Relaxed point defects in Mg2C3 (Pnnm)

Each is one defect in a periodic cell, named by the atoms that it adds and removes. Nearby atoms may have rearranged, and its site needn't be the most stable one. Unless it was free, the lattice is the bulk crystal's, which may come from another functional.

One interstitial C atom (C49Mg32, charge +3, atomic moments summing to 0.5 μB), loosely relaxed in r2SCAN:
81
Lattice="-10.5273 0 0 -5.2636 -6.4013 7.4358 -5.2636 6.4013 7.4358" pbc="T T T"
Mg -5.652 1.752 2.114
Mg -12.621 -1.253 3.579
Mg -7.354 -1.378 3.736
C -4.152 -0.747 3.739
C -9.465 -0.802 3.76
C -10.546 -0.042 3.779
C -5.261 -0.028 3.786
C -11.628 0.725 3.779
C -6.378 0.687 3.814
Mg -8.482 1.265 3.821
Mg -3.169 1.347 3.822
Mg -5.916 -4.575 5.508
C -14.292 -3.976 5.479
C -8.924 -3.975 5.482
C -7.85 -3.202 5.527
Mg -10.004 4.551 5.532
C -6.772 -2.448 5.585
Mg -9.903 -1.908 5.632
Mg -4.719 -1.823 5.602
Mg -11.115 1.879 5.603
Mg -5.845 1.885 5.622
C -14.277 2.492 5.594
C -9.02 2.481 5.587
C -13.178 3.225 5.574
C -7.93 3.223 5.578
C -12.078 3.966 5.555
C -6.828 3.968 5.566
Mg -4.703 4.555 5.57
C -13.18 -3.382 5.721
C -11.969 -2.852 6.111
C -15.782 -6.386 7.433
C -10.575 -6.047 7.433
C -6.364 -5.658 7.431
Mg -13.814 -5.085 7.432
C -11.558 -5.105 7.433
Mg -8.428 -4.92 7.432
C -11.587 -3.594 7.433
Mg -7.304 -1.322 7.433
Mg -12.634 -1.182 7.432
C -14.701 -0.716 7.434
C -9.432 -0.749 7.434
C -10.526 -0.003 7.433
C -5.275 0.029 7.434
C -11.615 0.758 7.432
C -6.373 0.757 7.433
Mg -8.489 1.35 7.43
Mg -13.747 1.401 7.431
Mg -12.597 4.945 7.433
Mg -7.354 5.074 7.432
C -14.667 5.692 7.433
C -9.691 5.792 7.433
C -11.969 -2.851 8.757
C -13.18 -3.381 9.145
Mg -9.904 -1.909 9.234
Mg -16.372 1.886 9.243
C -7.849 -3.202 9.338
C -6.771 -2.447 9.281
Mg -15.247 -1.825 9.264
Mg -11.114 1.881 9.259
C -14.277 2.491 9.268
C -9.019 2.48 9.275
C -13.179 3.224 9.29
C -7.93 3.222 9.285
C -12.079 3.966 9.311
C -6.828 3.968 9.296
Mg -10.005 4.55 9.332
Mg -15.231 4.554 9.295
Mg -16.443 -4.573 9.353
C -14.293 -3.976 9.384
C -8.923 -3.976 9.382
C -16.904 0.687 11.048
Mg -13.697 1.347 11.043
Mg -8.481 1.265 11.042
Mg -17.88 -1.378 11.131
C -9.464 -0.802 11.104
C -14.679 -0.749 11.124
C -15.787 -0.029 11.076
C -10.546 -0.043 11.083
C -11.629 0.724 11.08
Mg -12.62 -1.254 11.283
Mg -16.179 1.751 12.751

One interstitial C atom (C49Mg32, charge -1, atomic moments summing to 0.4 μB), loosely relaxed in r2SCAN:
81
Lattice="-10.5273 0 0 -5.2636 -6.4013 7.4358 -5.2636 6.4013 7.4358" pbc="T T T"
C -9.431 -0.757 3.634
C -10.526 -0.013 3.622
C -11.621 0.73 3.626
Mg -7.332 -1.365 3.708
Mg -12.585 -1.329 3.656
C -4.166 -0.756 3.703
C -5.262 -0.015 3.686
C -6.357 0.727 3.695
Mg -8.466 1.301 3.653
Mg -3.192 1.336 3.703
C -9.036 -3.781 5.436
C -12.016 3.752 5.445
Mg -11.101 -4.421 5.485
C -7.906 -3.102 5.514
C -12.111 -2.388 5.536
Mg -9.996 -1.784 5.529
Mg -11.056 1.754 5.524
C -8.941 2.36 5.532
C -13.146 3.073 5.516
Mg -9.951 4.393 5.494
C -14.241 -3.967 5.627
C -13.177 -3.181 5.58
C -6.78 -2.412 5.587
Mg -4.675 -1.855 5.584
Mg -5.85 1.826 5.578
C -14.272 2.382 5.583
C -7.875 3.153 5.582
C -6.811 3.939 5.635
Mg -5.897 -4.52 5.706
Mg -4.628 4.49 5.713
C -5.767 -6.005 7.437
C -7.006 -5.487 7.438
C -11.27 -5.323 7.437
Mg -13.571 -5.2 7.44
Mg -8.895 -4.754 7.439
Mg -12.599 -1.351 7.446
Mg -7.321 -1.35 7.446
C -14.694 -0.754 7.446
C -9.434 -0.765 7.447
C -15.789 -0.014 7.443
C -10.525 -0.015 7.443
C -11.616 0.735 7.439
C -6.357 0.726 7.44
Mg -13.729 1.32 7.441
Mg -8.452 1.321 7.44
Mg -12.155 4.724 7.447
Mg -7.481 5.171 7.449
C -9.781 5.292 7.447
C -14.045 5.455 7.448
C -15.284 5.973 7.448
C -10.526 6.385 7.442
Mg -16.424 -4.522 9.173
Mg -15.153 4.491 9.182
C -14.242 -3.968 9.253
C -13.178 -3.182 9.307
C -6.779 -2.413 9.305
Mg -15.201 -1.854 9.308
Mg -16.376 1.824 9.304
C -14.272 2.382 9.298
C -8.94 2.358 9.349
C -7.873 3.15 9.306
C -6.809 3.936 9.259
Mg -11.1 -4.424 9.391
C -9.035 -3.783 9.444
C -7.905 -3.103 9.373
C -12.111 -2.389 9.357
Mg -9.995 -1.784 9.363
Mg -11.055 1.753 9.358
C -13.146 3.072 9.372
C -12.016 3.751 9.45
Mg -9.95 4.392 9.401
Mg -17.859 -1.366 11.185
Mg -12.586 -1.33 11.235
C -14.693 -0.757 11.192
C -15.789 -0.016 11.202
C -16.884 0.725 11.185
Mg -13.72 1.335 11.177
Mg -8.466 1.299 11.229
C -9.43 -0.76 11.262
C -10.525 -0.017 11.266
C -11.62 0.727 11.255

Mg in place of one C atom (C47Mg33, charge +2), loosely relaxed in r2SCAN:
80
Lattice="-10.5273 0 0 -5.2636 -6.4013 7.4358 -5.2636 6.4013 7.4358" pbc="T T T"
C -11.485 0.968 3.642
Mg -7.287 -1.35 3.702
Mg -12.516 -1.298 3.699
C -9.437 -0.719 3.683
C -5.194 0.025 3.743
C -10.469 0.098 3.667
C -6.308 0.743 3.703
Mg -8.376 1.282 3.68
Mg -3.121 1.39 3.665
C -4.084 -0.689 3.796
C -9.081 2.549 5.422
C -11.952 3.984 5.422
Mg -11.077 -4.536 5.526
Mg -5.812 -4.519 5.47
C -14.224 -3.951 5.517
C -8.961 -3.954 5.516
C -13.123 -3.223 5.487
C -7.873 -3.196 5.541
C -12.022 -2.483 5.488
Mg -9.936 -1.892 5.503
Mg -5.74 1.928 5.474
C -14.176 2.548 5.507
C -7.93 3.235 5.499
C -13.081 3.273 5.471
Mg -4.689 4.61 5.525
C -6.783 -2.435 5.561
C -6.817 3.934 5.552
Mg -4.629 -1.841 5.662
Mg -11.177 1.816 5.692
Mg -9.915 4.704 5.75
C -6.345 -5.69 7.262
Mg -8.43 -5.048 7.349
C -11.611 -5.627 7.395
Mg -13.707 -5.02 7.399
Mg -12.497 -1.439 7.377
Mg -7.406 -1.387 7.401
C -9.517 -0.804 7.399
C -10.588 -0.026 7.431
C -5.377 0.694 7.414
C -6.635 0.764 7.372
Mg -13.822 1.319 7.436
Mg -8.686 1.395 7.354
Mg -12.559 5.074 7.38
Mg -7.311 5.078 7.433
C -14.656 5.67 7.392
C -10.509 -6.349 7.46
C -11.684 0.732 7.464
C -9.394 5.733 7.53
Mg -15.152 -1.623 8.761
Mg -16.357 -4.618 9.009
C -8.912 -3.908 9.225
C -8.995 2.5 9.235
C -7.889 3.233 9.248
Mg -11.035 -4.564 9.267
C -14.303 -3.904 9.334
C -13.159 -3.223 9.315
C -7.818 -3.177 9.261
C -12.041 -2.53 9.288
C -6.693 -2.448 9.312
Mg -9.963 -1.868 9.291
Mg -11.128 1.904 9.275
Mg -16.302 1.97 9.309
C -14.214 2.519 9.307
C -13.121 3.262 9.285
C -12.026 4.006 9.258
C -6.788 3.975 9.269
Mg -15.187 4.579 9.251
Mg -9.926 4.585 9.346
Mg -15.692 -3.08 11.017
C -14.784 -0.901 11.034
Mg -12.612 -1.346 11.083
Mg -17.908 -1.231 11.085
C -9.442 -0.701 11.097
C -15.809 -0.042 11.058
C -10.554 0.022 11.087
C -11.662 0.738 11.084
C -16.846 0.766 11.07
Mg -13.75 1.332 11.105
Mg -8.459 1.396 11.083
C -10.494 -0.008 14.766

Mg in place of one C atom (C47Mg33, charge +4), loosely relaxed in r2SCAN:
80
Lattice="-10.5273 0 0 -5.2636 -6.4013 7.4358 -5.2636 6.4013 7.4358" pbc="T T T"
C -9.361 -0.658 3.718
C -10.477 0.047 3.731
C -11.596 0.759 3.724
Mg -12.601 -1.338 3.771
Mg -7.255 -1.261 3.764
C -4.197 -0.698 3.769
C -5.223 0.122 3.769
C -6.236 0.998 3.773
Mg -3.137 1.304 3.758
Mg -8.402 1.416 3.773
Mg -11.121 -4.497 5.514
Mg -5.775 -4.423 5.513
C -14.348 2.571 5.536
C -6.734 3.937 5.522
C -14.24 -3.884 5.553
C -8.978 -3.916 5.615
C -7.872 -3.175 5.619
C -13.139 -3.144 5.589
C -12.04 -2.414 5.629
C -6.782 -2.425 5.604
Mg -9.94 -1.815 5.564
Mg -4.673 -1.804 5.634
Mg -11.082 1.882 5.612
C -8.977 2.527 5.635
C -7.871 3.228 5.582
C -13.214 3.272 5.593
C -12.094 3.97 5.615
Mg -9.964 4.594 5.552
Mg -5.86 1.781 5.848
Mg -4.729 4.702 5.828
C -9.422 -0.651 7.344
C -11.661 -5.687 7.353
Mg -13.744 -4.886 7.414
Mg -7.331 -1.303 7.427
C -10.536 0.07 7.404
C -5.619 -5.878 7.46
Mg -8.721 -4.915 7.501
Mg -12.575 -1.292 7.484
C -14.67 -0.702 7.472
C -15.782 0.009 7.527
C -11.637 0.798 7.461
Mg -13.734 1.388 7.453
Mg -8.471 1.362 7.506
Mg -7.356 4.909 7.463
Mg -12.369 5.004 7.497
C -9.402 5.711 7.47
C -6.38 0.714 7.585
C -15.303 5.991 7.608
Mg -11.192 -4.624 9.147
Mg -9.929 -1.698 9.103
C -14.189 -3.861 9.329
C -7.932 -3.197 9.334
C -6.817 -2.501 9.282
Mg -15.23 -1.779 9.313
Mg -11.126 1.905 9.315
C -14.264 2.532 9.302
C -9.029 2.471 9.331
C -7.931 3.201 9.348
C -13.171 3.28 9.321
Mg -16.246 -4.468 9.426
C -9.091 -3.874 9.418
C -13.092 -3.133 9.369
C -11.963 -2.433 9.422
Mg -16.378 1.867 9.362
C -6.832 3.949 9.355
C -12.06 4.009 9.356
Mg -9.935 4.556 9.379
Mg -15.293 4.524 9.463
Mg -10.533 -3.165 11.185
Mg -17.891 -1.333 11.166
Mg -12.672 -1.221 11.187
C -9.548 -0.906 11.218
C -14.725 -0.682 11.17
C -15.843 0.033 11.172
C -10.564 -0.037 11.208
C -16.957 0.74 11.173
C -11.6 0.776 11.211
Mg -8.511 1.346 11.167
Mg -13.747 1.411 11.172
C -15.789 0.012 14.848

Mg in place of one C atom (C47Mg33, charge -2), loosely relaxed in r2SCAN:
80
Lattice="-10.5273 0 0 -5.2636 -6.4013 7.4358 -5.2636 6.4013 7.4358" pbc="T T T"
C -9.396 -0.716 3.628
C -10.499 0.009 3.631
C -11.6 0.734 3.637
Mg -3.151 1.317 3.595
Mg -8.452 1.355 3.647
Mg -12.57 -1.316 3.681
Mg -7.344 -1.317 3.678
C -4.166 -0.742 3.659
C -5.253 0.014 3.656
C -6.337 0.769 3.68
C -9.034 -3.696 5.379
C -13.06 2.918 5.432
C -12.019 3.724 5.362
Mg -11.096 -4.355 5.475
C -7.917 -3.002 5.463
Mg -10.003 -1.723 5.496
Mg -10.985 1.756 5.506
C -14.173 2.208 5.522
C -8.849 2.454 5.544
Mg -9.963 4.412 5.526
Mg -4.147 4.352 5.527
C -14.274 -3.891 5.614
C -13.195 -3.132 5.586
C -12.111 -2.351 5.554
C -6.796 -2.307 5.562
Mg -4.68 -1.804 5.558
Mg -5.808 1.865 5.572
C -7.771 3.26 5.621
C -6.694 4.026 5.685
Mg -6.008 -4.396 5.786
C -14.277 5.458 7.298
C -6.925 -5.53 7.4
Mg -13.648 -5.315 7.406
C -11.266 -5.244 7.412
Mg -8.792 -4.638 7.396
Mg -7.303 -1.299 7.435
C -9.41 -0.721 7.404
C -10.509 0.013 7.426
C -11.609 0.748 7.443
C -6.336 0.77 7.444
Mg -8.429 1.378 7.437
Mg -12.328 4.719 7.444
C -10.606 -6.378 7.46
Mg -12.604 -1.347 7.451
C -14.703 -0.752 7.455
C -15.783 0.008 7.453
Mg -13.725 1.304 7.452
C -9.983 5.254 7.507
Mg -7.854 5.398 7.823
Mg -16.436 -4.661 9.041
Mg -15.089 4.602 9.076
C -14.233 -3.965 9.224
C -13.181 -3.173 9.284
C -6.757 -2.4 9.255
Mg -15.192 -1.89 9.313
Mg -10.002 -1.753 9.306
Mg -16.383 1.884 9.316
C -14.298 2.341 9.299
C -8.961 2.368 9.346
C -7.898 3.173 9.319
C -6.836 3.96 9.295
Mg -11.092 -4.376 9.368
C -9.035 -3.72 9.428
C -7.891 -3.064 9.351
C -12.121 -2.362 9.355
Mg -11.061 1.739 9.367
C -13.187 3.033 9.401
Mg -10.055 4.342 9.448
C -12.067 3.722 9.482
Mg -17.791 -1.322 11.087
C -9.38 -0.745 11.141
C -14.696 -0.741 11.212
C -15.783 0.016 11.217
C -10.484 -0.016 11.204
C -16.874 0.765 11.19
Mg -13.697 1.342 11.194
Mg -8.484 1.332 11.248
Mg -12.566 -1.324 11.254
C -11.579 0.725 11.274
Mg -10.897 -0.484 14.153

Mg in place of one C atom (C47Mg33, charge +3, atomic moments summing to 0.3 μB), loosely relaxed in r2SCAN:
80
Lattice="-10.5273 0 0 -5.2636 -6.4013 7.4358 -5.2636 6.4013 7.4358" pbc="T T T"
C -11.481 0.989 3.643
Mg -12.508 -1.284 3.676
Mg -7.309 -1.35 3.666
C -9.441 -0.707 3.663
C -5.201 0.036 3.726
C -10.471 0.113 3.656
C -6.317 0.745 3.693
Mg -8.384 1.3 3.664
Mg -3.119 1.408 3.668
C -4.083 -0.672 3.775
C -9.074 2.527 5.433
C -11.951 3.966 5.43
Mg -11.088 -4.518 5.541
Mg -5.83 -4.54 5.475
C -14.244 -3.917 5.529
C -8.98 -3.948 5.52
C -13.144 -3.182 5.505
C -7.891 -3.2 5.528
C -12.034 -2.454 5.486
C -6.801 -2.438 5.535
Mg -9.932 -1.881 5.47
Mg -4.709 -1.896 5.491
Mg -5.73 1.918 5.458
C -14.185 2.546 5.532
C -7.926 3.216 5.515
C -13.082 3.263 5.489
Mg -4.696 4.609 5.539
C -6.813 3.917 5.571
Mg -11.152 1.795 5.707
Mg -9.912 4.686 5.745
C -6.358 -5.695 7.263
C -11.62 -5.621 7.392
Mg -8.446 -5.052 7.352
Mg -13.715 -5.019 7.401
Mg -12.345 -1.479 7.381
Mg -7.424 -1.437 7.394
C -9.504 -0.769 7.385
C -10.584 -0.006 7.429
C -6.483 0.72 7.385
Mg -13.76 1.446 7.449
Mg -8.598 1.392 7.352
Mg -12.562 5.085 7.38
Mg -7.316 5.083 7.435
C -14.655 5.682 7.39
C -10.521 -6.348 7.451
C -15.773 0.448 7.462
C -11.713 0.702 7.47
C -9.406 5.731 7.517
Mg -15.22 -1.608 8.88
Mg -16.369 -4.612 8.999
C -8.926 -3.895 9.228
C -8.984 2.48 9.219
C -7.884 3.223 9.236
C -12.02 3.988 9.239
Mg -15.197 4.585 9.236
Mg -11.045 -4.551 9.252
C -14.326 -3.864 9.315
C -13.183 -3.183 9.29
C -7.832 -3.167 9.263
C -12.051 -2.506 9.285
C -6.707 -2.439 9.313
Mg -9.957 -1.845 9.312
Mg -11.112 1.888 9.285
Mg -16.3 1.974 9.343
C -14.228 2.53 9.307
C -13.123 3.259 9.276
C -6.789 3.973 9.26
Mg -9.922 4.579 9.326
Mg -15.727 -3.11 11.043
C -14.79 -0.893 11.035
Mg -12.613 -1.35 11.106
Mg -17.914 -1.225 11.106
C -9.446 -0.694 11.12
C -15.815 -0.031 11.076
C -10.562 0.023 11.104
C -11.673 0.733 11.092
C -16.853 0.774 11.098
Mg -13.753 1.345 11.105
Mg -8.47 1.403 11.094
C -10.499 -0.003 14.765

Mg in place of one C atom (C47Mg33, charge -1, atomic moments summing to 0.6 μB), relaxed in r2SCAN:
80
Lattice="-10.5273 0 0 -5.2636 -6.4013 7.4358 -5.2636 6.4013 7.4358" pbc="T T T"
C -5.308 0.011 0.025
Mg -7.341 -1.31 3.638
C -9.412 -0.742 3.622
Mg -3.155 1.301 3.63
Mg -12.56 -1.33 3.73
C -4.162 -0.733 3.665
C -10.501 0.001 3.672
C -5.254 0.015 3.68
C -11.593 0.743 3.723
C -6.344 0.765 3.704
Mg -8.464 1.351 3.698
C -7.938 -3.083 5.55
C -6.868 -2.292 5.547
Mg -9.953 -1.792 5.522
Mg -4.691 -1.738 5.539
C -13.045 3.013 5.541
C -12.02 3.847 5.537
Mg -4.359 4.196 5.532
Mg -11.13 -4.476 5.629
C -9.009 -3.857 5.564
C -14.279 -3.832 5.598
C -13.167 -3.12 5.594
C -12.055 -2.397 5.583
Mg -11.017 1.801 5.589
Mg -5.823 1.808 5.585
C -14.117 2.222 5.551
C -8.876 2.471 5.597
C -7.802 3.261 5.578
C -6.721 4.033 5.557
Mg -9.914 4.523 5.612
Mg -5.891 -4.193 5.863
C -14.637 5.488 7.174
C -11.638 -5.606 7.442
C -6.503 -5.538 7.424
Mg -13.963 -5.267 7.407
Mg -8.535 -5.013 7.437
Mg -12.595 -1.344 7.436
C -9.409 -0.72 7.411
Mg -12.575 5.048 7.417
Mg -7.324 -1.297 7.457
C -14.706 -0.749 7.458
C -15.783 0.018 7.477
C -10.508 0.012 7.462
C -11.606 0.745 7.504
C -6.332 0.787 7.49
Mg -13.702 1.315 7.501
Mg -8.438 1.375 7.481
C -9.506 5.616 7.476
Mg -7.377 5.25 7.751
Mg -15.199 4.629 9.052
Mg -16.397 -4.611 9.2
Mg -9.976 -1.865 9.247
Mg -11.131 -4.514 9.274
C -14.263 -3.952 9.294
C -9.025 -3.891 9.314
C -13.18 -3.203 9.273
C -7.92 -3.162 9.309
C -12.085 -2.444 9.264
C -6.82 -2.427 9.298
Mg -15.24 -1.896 9.303
C -13.141 3.158 9.334
C -12.047 3.903 9.304
Mg -9.978 4.494 9.298
Mg -11.093 1.842 9.374
Mg -16.328 1.891 9.371
C -14.224 2.405 9.35
C -8.994 2.417 9.352
C -7.902 3.169 9.357
C -6.805 3.908 9.371
Mg -12.628 -1.379 11.085
C -9.416 -0.807 11.116
C -10.486 -0.04 11.135
Mg -17.807 -1.34 11.151
C -14.71 -0.746 11.167
C -15.798 0.011 11.198
C -16.889 0.759 11.219
Mg -13.704 1.34 11.232
Mg -8.491 1.354 11.242
C -11.571 0.722 11.301
Mg -11.033 -0.31 13.363

C in place of one Mg atom (C49Mg31, charge +2), loosely relaxed in r2SCAN:
80
Lattice="-10.5273 0 0 -5.2636 -6.4013 7.4358 -5.2636 6.4013 7.4358" pbc="T T T"
C -5.573 -0.007 0.122
C -4.118 -0.697 3.698
C -10.496 0.005 3.721
C -11.568 0.78 3.672
Mg -8.411 1.242 3.731
Mg -12.565 -1.356 3.754
Mg -7.322 -1.374 3.773
C -9.42 -0.766 3.757
C -5.227 0.012 3.757
C -6.341 0.729 3.815
Mg -3.142 1.363 3.753
C -3.772 -3.818 5.319
Mg -5.757 -4.512 5.483
C -13.19 -3.163 5.467
Mg -4.709 -1.845 5.54
Mg -11.07 1.854 5.546
C -8.962 2.49 5.481
C -12.053 3.928 5.531
Mg -9.993 4.551 5.518
Mg -4.684 4.601 5.541
Mg -11.197 -4.496 5.616
C -9.029 -3.989 5.608
C -7.926 -3.247 5.612
C -12.046 -2.459 5.589
C -6.828 -2.501 5.607
Mg -9.983 -1.895 5.597
Mg -5.841 1.889 5.629
C -14.283 2.507 5.625
C -13.17 3.215 5.578
C -7.88 3.252 5.555
C -6.797 4.018 5.613
Mg -12.618 -1.335 7.332
C -6.306 -5.759 7.371
Mg -8.489 -5.006 7.443
Mg -7.331 -1.349 7.424
C -9.441 -0.752 7.443
C -14.704 -0.723 7.385
C -10.535 -0.002 7.428
C -5.278 0.017 7.421
C -11.625 0.752 7.403
Mg -13.732 1.331 7.441
Mg -8.475 1.329 7.378
Mg -12.564 4.812 7.438
C -9.668 5.786 7.441
C -15.637 -6.213 7.499
C -6.374 0.753 7.464
Mg -7.428 5.038 7.459
C -14.345 6.123 7.585
C -11.961 -5.689 7.698
C -13.385 -5.629 8.035
C -13.879 -4.522 8.873
C -13.032 -3.459 9.078
Mg -15.226 -1.674 9.245
C -8.982 2.486 9.184
C -7.894 3.24 9.227
Mg -16.211 -4.583 9.266
C -8.968 -3.901 9.32
C -7.828 -3.219 9.291
C -12.195 -2.507 9.3
C -6.696 -2.53 9.268
Mg -9.94 -1.824 9.283
Mg -16.387 1.889 9.304
Mg -11.084 1.85 9.257
C -14.288 2.481 9.278
C -13.175 3.194 9.315
C -12.06 3.911 9.347
C -6.802 3.996 9.277
Mg -9.985 4.524 9.381
Mg -15.226 4.554 9.382
Mg -11.005 -4.592 9.47
Mg -17.85 -1.342 11.13
C -14.696 -0.736 11.136
C -9.433 -0.738 11.137
C -10.539 0.001 11.117
C -11.638 0.735 11.109
Mg -8.466 1.37 11.082
Mg -12.615 -1.296 11.193
C -15.796 0.007 11.156
C -16.889 0.747 11.185
Mg -13.751 1.368 11.157

C in place of one Mg atom (C49Mg31, charge -2), loosely relaxed in r2SCAN:
80
Lattice="-10.5273 0 0 -5.2636 -6.4013 7.4358 -5.2636 6.4013 7.4358" pbc="T T T"
C -4.119 -0.773 3.639
Mg -12.557 -1.407 3.73
Mg -7.321 -1.44 3.705
C -10.519 -0.059 3.707
C -5.225 -0.062 3.727
C -11.563 0.751 3.662
Mg -3.163 1.3 3.663
C -9.465 -0.864 3.752
C -6.338 0.648 3.809
Mg -8.435 1.108 3.899
C -14.286 -3.853 5.325
C -13.184 -3.184 5.474
Mg -4.687 -1.871 5.527
Mg -11.107 1.88 5.532
C -14.214 2.44 5.514
C -8.996 2.429 5.54
C -13.138 3.219 5.549
C -7.889 3.158 5.516
C -6.794 3.891 5.502
Mg -4.694 4.506 5.521
Mg -5.74 -4.568 5.641
C -8.987 -3.991 5.607
C -7.896 -3.243 5.595
C -12.057 -2.46 5.589
C -6.807 -2.481 5.585
Mg -9.995 -1.94 5.602
Mg -5.795 1.841 5.578
C -12.068 3.992 5.589
Mg -9.934 4.528 5.563
Mg -11.197 -4.553 5.711
C -14.682 -0.598 7.288
C -6.34 -5.662 7.435
Mg -12.598 -1.372 7.424
Mg -7.371 -1.336 7.401
C -9.447 -0.748 7.403
C -10.524 0.018 7.397
C -5.281 0.08 7.37
C -11.596 0.789 7.4
Mg -8.503 1.348 7.413
Mg -13.68 1.397 7.399
Mg -7.2 5.011 7.412
Mg -12.686 5.312 7.441
C -14.836 5.454 7.413
C -9.283 5.518 7.383
C -10.357 6.293 7.447
C -5.274 6.344 7.427
C -11.405 -5.72 7.518
Mg -8.456 -5.141 7.453
C -6.41 0.771 7.459
C -14.466 -3.435 8.543
C -13.157 -3.205 9.096
Mg -15.381 -1.616 9.132
Mg -16.271 -4.493 9.179
C -12.03 -2.439 9.241
C -9.008 2.42 9.245
Mg -9.936 4.518 9.217
Mg -11.187 -4.543 9.341
C -8.974 -3.979 9.292
C -7.91 -3.194 9.295
C -6.85 -2.393 9.297
Mg -9.982 -1.904 9.262
Mg -11.11 1.844 9.297
Mg -16.351 1.852 9.315
C -14.227 2.402 9.315
C -7.905 3.145 9.283
C -13.147 3.176 9.284
C -12.074 3.945 9.25
C -6.802 3.874 9.314
Mg -15.221 4.482 9.296
C -13.977 -4.317 9.517
Mg -12.585 -1.401 11.059
C -14.711 -0.783 11.082
C -9.435 -0.753 11.115
C -15.794 -0.018 11.135
C -10.537 -0.018 11.141
Mg -8.468 1.331 11.105
Mg -17.869 -1.336 11.164
C -16.876 0.741 11.179
C -11.632 0.72 11.164
Mg -13.732 1.304 11.197

C in place of one Mg atom (C49Mg31, charge -4), loosely relaxed in r2SCAN:
80
Lattice="-10.5273 0 0 -5.2636 -6.4013 7.4358 -5.2636 6.4013 7.4358" pbc="T T T"
Mg -7.357 -1.302 3.648
C -4.19 -0.685 3.617
C -5.301 0.034 3.614
C -6.414 0.752 3.647
Mg -3.22 1.339 3.599
Mg -12.642 -1.346 3.664
C -9.464 -0.737 3.704
C -10.553 0.018 3.672
C -11.636 0.772 3.665
Mg -8.486 1.363 3.709
C -3.813 -3.645 5.228
C -13.224 -3.011 5.398
C -6.774 3.743 5.443
C -6.878 -2.38 5.539
C -12.077 -2.33 5.539
Mg -4.766 -1.746 5.481
Mg -5.814 1.772 5.51
C -14.229 2.361 5.524
C -7.907 3.075 5.533
Mg -4.715 4.418 5.507
Mg -5.742 -4.433 5.6
C -9.036 -3.926 5.644
C -7.956 -3.164 5.588
Mg -10.012 -1.854 5.566
Mg -11.135 1.875 5.56
C -9.038 2.39 5.606
C -13.169 3.171 5.567
C -12.116 3.966 5.615
Mg -11.337 -4.484 5.739
Mg -9.897 4.571 5.743
C -5.294 -6.38 7.435
C -11.099 -5.985 7.436
C -12.308 -5.354 7.436
C -6.172 -5.408 7.435
Mg -8.402 -5.264 7.436
Mg -12.632 -1.438 7.436
Mg -7.376 -1.351 7.437
C -14.734 -0.75 7.436
C -9.466 -0.732 7.436
C -10.563 0.007 7.436
C -5.297 -0.004 7.437
C -11.653 0.749 7.436
C -6.389 0.745 7.437
Mg -13.738 1.327 7.436
Mg -8.5 1.348 7.435
Mg -6.948 4.852 7.435
C -15.086 5.311 7.435
Mg -12.839 5.386 7.437
C -8.832 5.451 7.435
C -10.125 5.959 7.435
Mg -11.336 -4.483 9.133
Mg -9.896 4.571 9.129
C -9.035 -3.926 9.227
Mg -16.269 -4.434 9.271
C -7.955 -3.165 9.285
C -6.877 -2.381 9.333
C -12.078 -2.33 9.333
Mg -10.012 -1.855 9.305
Mg -11.135 1.875 9.313
C -14.23 2.361 9.347
C -9.036 2.39 9.265
C -7.906 3.075 9.337
C -13.169 3.171 9.304
C -12.116 3.966 9.257
Mg -15.293 -1.745 9.392
Mg -16.341 1.772 9.363
C -6.773 3.742 9.427
Mg -15.241 4.42 9.366
C -13.225 -3.01 9.474
C -14.341 -3.644 9.645
Mg -17.884 -1.302 11.224
Mg -12.643 -1.346 11.207
C -9.464 -0.738 11.169
C -10.553 0.017 11.201
C -16.941 0.751 11.226
C -11.636 0.771 11.208
Mg -8.486 1.363 11.162
C -14.717 -0.685 11.256
C -15.828 0.033 11.259
Mg -13.747 1.34 11.272

C in place of one Mg atom (C49Mg31, charge +1, atomic moments summing to 0.5 μB), loosely relaxed in r2SCAN:
80
Lattice="-10.5273 0 0 -5.2636 -6.4013 7.4358 -5.2636 6.4013 7.4358" pbc="T T T"
C -5.558 0.01 0.123
C -4.12 -0.702 3.702
C -10.498 0.003 3.728
C -11.574 0.775 3.681
Mg -8.415 1.26 3.705
Mg -3.151 1.366 3.746
Mg -12.565 -1.361 3.756
Mg -7.32 -1.368 3.768
C -9.422 -0.767 3.763
C -5.226 0.013 3.757
C -6.338 0.733 3.811
C -3.78 -3.819 5.318
Mg -5.768 -4.533 5.502
C -13.196 -3.167 5.47
Mg -4.712 -1.847 5.541
Mg -11.065 1.872 5.543
C -8.958 2.498 5.483
C -12.048 3.941 5.546
Mg -9.979 4.585 5.534
Mg -11.208 -4.526 5.645
C -9.032 -3.984 5.608
C -7.93 -3.242 5.612
C -12.051 -2.465 5.595
C -6.832 -2.495 5.61
Mg -9.988 -1.9 5.598
Mg -5.836 1.904 5.62
C -14.275 2.512 5.626
C -13.163 3.224 5.585
C -7.874 3.26 5.564
C -6.791 4.023 5.627
Mg -4.667 4.648 5.588
C -6.327 -5.74 7.371
Mg -8.483 -5.037 7.437
Mg -12.612 -1.352 7.358
Mg -7.328 -1.349 7.432
C -14.704 -0.724 7.39
C -10.532 0.002 7.435
C -5.276 0.018 7.425
C -11.615 0.764 7.404
Mg -13.726 1.333 7.437
Mg -8.472 1.334 7.373
Mg -12.556 4.858 7.449
C -9.64 5.786 7.437
C -15.655 -6.231 7.47
C -9.444 -0.757 7.458
C -6.369 0.759 7.464
Mg -7.449 5.079 7.463
C -14.382 6.085 7.583
C -11.962 -5.702 7.675
C -13.386 -5.667 8.068
C -13.892 -4.533 8.909
C -13.078 -3.453 9.082
Mg -16.226 -4.614 9.249
Mg -15.179 -1.755 9.232
C -8.974 2.483 9.187
C -7.888 3.239 9.228
C -8.973 -3.905 9.309
C -7.833 -3.223 9.283
C -12.2 -2.506 9.288
C -6.697 -2.534 9.266
Mg -9.974 -1.847 9.296
Mg -16.377 1.896 9.306
Mg -11.075 1.864 9.26
C -14.277 2.48 9.276
C -13.167 3.197 9.311
C -12.053 3.916 9.343
C -6.799 3.998 9.274
Mg -9.971 4.555 9.341
Mg -15.218 4.578 9.351
Mg -11.043 -4.571 9.453
Mg -17.84 -1.349 11.13
C -14.693 -0.746 11.108
C -9.429 -0.74 11.133
C -15.79 0.002 11.137
C -10.536 -0.002 11.107
C -11.637 0.73 11.095
Mg -8.46 1.367 11.088
Mg -12.604 -1.323 11.174
C -16.88 0.746 11.177
Mg -13.753 1.363 11.159
